Relaxed crystal structures

NaY4Co5C5 (P42/m), relaxed in r2SCAN:
{"group": "P4_2/m", "cell": {"a": 8.12, "c": 7.005}, "sites": [["Na", "2e", 0, 0, 0.25], ["Y", "8k", 0.3971, 0.7986, 0.2489], ["Co", "2b", 0.5, 0.5, 0], ["Co", "4j", 0.3028, 0.1103, 0], ["Co", "4j", 0.9079, 0.3099, 0], ["C", "2d", 0.5, 0, 0], ["C", "4j", 0.1043, 0.2079, 0], ["C", "4j", 0.2986, 0.5984, 0]]}

CaY4Co4RuC5 (P42/m), relaxed in r2SCAN:
{"group": "P4_2/m", "cell": {"a": 8.23, "c": 6.951}, "sites": [["Ca", "2e", 0, 0, 0.25], ["Y", "8k", 0.3989, 0.7981, 0.2489], ["Ru", "2b", 0.5, 0.5, 0], ["Co", "4j", 0.3063, 0.1098, 0], ["Co", "4j", 0.9116, 0.3033, 0], ["C", "2d", 0.5, 0, 0], ["C", "4j", 0.1075, 0.2038, 0], ["C", "4j", 0.2879, 0.6043, 0]]}

Ca2Lu3Co5C5 (P42), relaxed in r2SCAN:
{"group": "P4_2", "cell": {"a": 8.091, "c": 6.798}, "sites": [["Lu", "2a", 0, 0, 0.25], ["Ca", "4d", 0.404, 0.8111, 0.2394], ["Lu", "4d", 0.3965, 0.7932, 0.7375], ["Co", "2b", 0.5, 0.5, -0.0137], ["Co", "4d", 0.2985, 0.0964, 0.9665], ["Co", "4d", 0.8973, 0.2944, 0.0156], ["C", "2c", 0.5, 0, 0.9614], ["C", "4d", 0.0983, 0.1938, 0.0006], ["C", "4d", 0.3001, 0.6014, -0.0056]]}

Ca2Y3Co5C5 (P42), relaxed in r2SCAN:
{"group": "P4_2", "cell": {"a": 8.144, "c": 7.037}, "sites": [["Y", "2a", 0, 0, 0.25], ["Ca", "4d", 0.4024, 0.8073, 0.2446], ["Y", "4d", 0.3993, 0.7949, 0.7434], ["Co", "2b", 0.5, 0.5, 0.9931], ["Co", "4d", 0.2992, 0.0972, 0.983], ["Co", "4d", 0.8977, 0.2963, 0.0075], ["C", "2c", 0.5, 0, 0.979], ["C", "4d", 0.0988, 0.1966, 0.0008], ["C", "4d", 0.3005, 0.601, 0.9971]]}

Ca3Y7Co9RuC10 (P2), relaxed in r2SCAN:
{"group": "P2", "cell": {"a": 8.163, "b": 7.011, "c": 8.202, "beta": 90.62}, "sites": [["Y", "1a", 0, 0.25, 0], ["Ca", "1a", 0, 0.7523, 0], ["Ca", "2e", 0.8017, 0.2462, 0.4017], ["Y", "2e", 0.8, 0.7449, 0.3948], ["Y", "2e", 0.4045, 0.2502, 0.2087], ["Y", "2e", 0.3983, 0.7482, 0.197], ["Ru", "1d", 0.5, 0.9805, 0.5], ["Co", "2e", 0.1084, 0.9918, 0.3072], ["Co", "2e", 0.305, 0.0064, 0.9111], ["C", "1b", 0, 0.9855, 0.5], ["C", "2e", 0.2019, 0.0062, 0.1071], ["C", "2e", 0.6025, 0.9928, 0.2886], ["Co", "1d", 0.5, 0.5152, 0.5], ["Co", "2e", 0.2986, 0.4924, 0.9019], ["Co", "2e", 0.1011, 0.502, 0.296], ["C", "1c", 0.5, 0.4942, 0], ["C", "2e", 0.0994, 0.4961, 0.8023], ["C", "2e", 0.3, 0.5053, 0.3981]]}

Ca2Y3Co5C5 (P-4), relaxed in r2SCAN:
{"group": "P-4", "cell": {"a": 8.15, "c": 7.054}, "sites": [["Y", "1a", 0, 0, 0], ["Y", "1b", 0, 0, 0.5], ["Ca", "4h", 0.4033, 0.7986, -0.0007], ["Y", "4h", 0.3984, 0.8023, 0.4979], ["Co", "2f", 0.5, 0.5, 0.7278], ["Co", "4h", 0.2987, 0.0965, 0.7404], ["Co", "4h", 0.8974, 0.2966, 0.7416], ["C", "2g", 0.5, 0, 0.741], ["C", "4h", 0.0981, 0.1965, 0.7478], ["C", "4h", 0.3007, 0.6006, 0.739]]}

Ca2Y3Co5C5 (P42/mmc), relaxed in r2SCAN:
{"group": "P4_2/mmc", "cell": {"a": 3.646, "c": 35.317}, "sites": [["Y", "2e", 0, 0, 0.25], ["Ca", "4g", 0, 0, 0.1495], ["Y", "4g", 0, 0, 0.0491], ["Co", "2b", 0.5, 0.5, 0], ["Co", "4h", 0.5, 0.5, 0.0964], ["Co", "4h", 0.5, 0.5, 0.2029], ["C", "2c", 0, 0.5, 0], ["C", "4i", 0.5, 0, 0.0973], ["C", "4i", 0, 0.5, 0.2016]]}

Ca2Y3Co5C5 (Pmmm), relaxed in r2SCAN:
{"group": "Pmmm", "cell": {"a": 18.239, "b": 3.64, "c": 7.051}, "sites": [["Y", "2q", 0, 0, 0.2484], ["Ca", "4w", 0.2005, 0, 0.2529], ["Y", "4w", 0.4021, 0, 0.249], ["Co", "2k", 0.1012, 0.5, 0], ["Co", "2k", 0.2991, 0.5, 0], ["Co", "1f", 0.5, 0.5, 0], ["C", "1e", 0, 0.5, 0], ["C", "2k", 0.2001, 0.5, 0], ["C", "2k", 0.4, 0.5, 0], ["Co", "2l", 0.0936, 0.5, 0.5], ["Co", "2l", 0.3075, 0.5, 0.5], ["Co", "1h", 0.5, 0.5, 0.5], ["C", "2j", 0.0963, 0, 0.5], ["C", "2j", 0.3055, 0, 0.5], ["C", "1d", 0.5, 0, 0.5]]}

Ca2LuY2Co5C5 (P42/mmc), relaxed in r2SCAN:
{"group": "P4_2/mmc", "cell": {"a": 3.639, "c": 34.942}, "sites": [["Lu", "2e", 0, 0, 0.25], ["Ca", "4g", 0, 0, 0.1513], ["Y", "4g", 0, 0, 0.0496], ["Co", "2b", 0.5, 0.5, 0], ["Co", "4h", 0.5, 0.5, 0.0976], ["Co", "4h", 0.5, 0.5, 0.2065], ["C", "2c", 0, 0.5, 0], ["C", "4i", 0.5, 0, 0.0985], ["C", "4i", 0, 0.5, 0.2042]]}

Ca2LuY2Co5C5 (P-4m2), relaxed in r2SCAN:
{"group": "P-4m2", "cell": {"a": 3.639, "c": 34.944}, "sites": [["Y", "1a", 0, 0, 0], ["Ca", "2e", 0, 0, 0.1016], ["Lu", "2e", 0, 0, 0.2004], ["Ca", "2e", 0, 0, 0.2991], ["Y", "2e", 0, 0, 0.4007], ["Y", "1d", 0, 0, 0.5], ["Co", "2f", 0.5, 0.5, 0.048], ["Co", "2f", 0.5, 0.5, 0.1567], ["Co", "2f", 0.5, 0.5, 0.244], ["Co", "2f", 0.5, 0.5, 0.3527], ["Co", "2f", 0.5, 0.5, 0.4504], ["C", "2g", 0, 0.5, 0.049], ["C", "2g", 0.5, 0, 0.1546], ["C", "2g", 0, 0.5, 0.2462], ["C", "2g", 0.5, 0, 0.3518], ["C", "2g", 0, 0.5, 0.4504]]}

Ca2LuY2Co5C5 (Pmmm), relaxed in r2SCAN:
{"group": "Pmmm", "cell": {"a": 3.637, "b": 3.638, "c": 34.992}, "sites": [["Ca", "2q", 0, 0, 0.052], ["Lu", "2q", 0, 0, 0.151], ["Ca", "2q", 0, 0, 0.2497], ["Y", "2q", 0, 0, 0.3511], ["Y", "2q", 0, 0, 0.4503], ["Co", "1f", 0.5, 0.5, 0], ["Co", "2t", 0.5, 0.5, 0.1074], ["Co", "2t", 0.5, 0.5, 0.1947], ["Co", "2t", 0.5, 0.5, 0.3032], ["Co", "2t", 0.5, 0.5, 0.4007], ["Co", "1h", 0.5, 0.5, 0.5], ["C", "1e", 0, 0.5, 0], ["C", "2s", 0.5, 0, 0.1053], ["C", "2r", 0, 0.5, 0.1967], ["C", "2s", 0.5, 0, 0.3023], ["C", "2r", 0, 0.5, 0.4008], ["C", "1d", 0.5, 0, 0.5]]}
